Relaxed point defects in PbPd3 (Pm-3m)

Each is one defect in a periodic cell, named by the atoms that it adds and removes. Nearby atoms may have rearranged, and its site needn't be the most stable one. Unless it was free, the lattice is the bulk crystal's, which may come from another functional.

One Pd vacancy (Pb12Pd35), relaxed in r2SCAN:
47
Lattice="4.0712 8.1424 4.0712 4.0712 4.0712 -8.1424 -8.1424 4.0712 4.0712" pbc="T T T"
Pb 4.072 4.13 -8.081
Pd -2.031 6.115 -4.062
Pd 2.033 6.101 -4.079
Pb 0 8.142 -4.071
Pb 4.07 8.084 -4.133
Pd 6.107 10.178 -4.071
Pd 4.07 6.106 -2.053
Pd 4.059 10.146 -2.06
Pd 0.002 2.037 -2.018
Pd -2.036 4.068 -2.021
Pd 2.036 4.071 -2.036
Pd -4.074 6.119 -2.035
Pd 0.002 6.074 -2.006
Pd -2.033 8.141 -2.033
Pd 2.03 8.129 -2.047
Pd -0.008 10.177 -2.033
Pd -2.029 12.217 -2.033
Pd 2.036 12.214 -2.036
Pd 6.1 12.211 -2.038
Pb -4.074 8.199 -0.061
Pd -2.027 2.037 0.013
Pd -2.036 6.107 0
Pd 2.045 6.099 0.008
Pb 0.011 8.136 0.001
Pb 4.071 8.142 0
Pd -2.044 10.177 -0.013
Pd 2.042 10.172 0
Pd 6.097 10.186 -0.008
Pb 0.009 12.218 0.001
Pb 4.062 12.209 0.001
Pb 0.003 4.015 0.061
Pd -4.063 2.037 2.033
Pd -6.101 4.084 2.047
Pd -2.038 4.072 2.033
Pd -4.074 6.139 2.006
Pd 0.003 6.095 2.035
Pd -2.035 8.146 2.021
Pd 0 10.178 2.036
Pd -2.039 12.212 2.02
Pd 2.039 8.144 2.051
Pd -6.105 6.113 4.079
Pd -2.041 6.098 4.062
Pb -4.062 8.147 4.07
Pb -0.009 8.138 4.07
Pd -2.042 10.184 4.071
Pb -0.011 12.22 4.071
Pd -4.059 10.21 6.131

One Pb vacancy (Pb11Pd36), relaxed in r2SCAN:
47
Lattice="4.0712 8.1424 4.0712 4.0712 4.0712 -8.1424 -8.1424 4.0712 4.0712" pbc="T T T"
Pd 2.062 4.071 -6.133
Pd 4.07 6.081 -6.132
Pd 2.036 2.036 -4.071
Pb 0.002 4.071 -4.073
Pd -2.06 6.135 -4.071
Pd 2.029 6.109 -4.075
Pb -0.047 8.147 -4.067
Pb 4.078 8.142 -4.078
Pd 6.132 10.204 -4.07
Pd -4.071 6.135 -2.06
Pd -2.059 8.142 -2.059
Pd -2.036 4.071 -2.036
Pd 2.038 4.063 -2.042
Pd -0.007 6.099 -2.033
Pd 4.071 6.107 -2.036
Pd 2.031 8.142 -2.031
Pd -0.003 10.188 -2.031
Pd 4.075 10.175 -2.029
Pd 2.042 12.222 -2.038
Pb -0.001 4.016 -0.001
Pb -4.073 4.071 0.002
Pd -2.033 6.099 -0.007
Pd 2.031 6.097 0.003
Pb -4.067 8.147 -0.047
Pb 0 8.142 0
Pb 4.067 8.138 0.047
Pd -2.031 10.188 -0.003
Pd 2.033 10.186 0.007
Pb 0.001 12.268 0.001
Pd -4.071 2.036 2.036
Pd -2.042 4.063 2.038
Pd 2.036 4.071 2.036
Pd -4.075 6.109 2.029
Pd 0.003 6.097 2.031
Pd -2.031 8.142 2.031
Pd 0.007 10.186 2.033
Pd -2.038 12.222 2.042
Pd -6.133 4.071 2.062
Pd 2.059 8.142 2.059
Pd 4.071 10.15 2.06
Pd -6.132 6.081 4.07
Pd -2.036 6.107 4.071
Pb -4.078 8.142 4.078
Pb 0.047 8.138 4.067
Pd -2.029 10.175 4.075
Pd 2.06 10.15 4.071
Pd -4.07 10.204 6.132
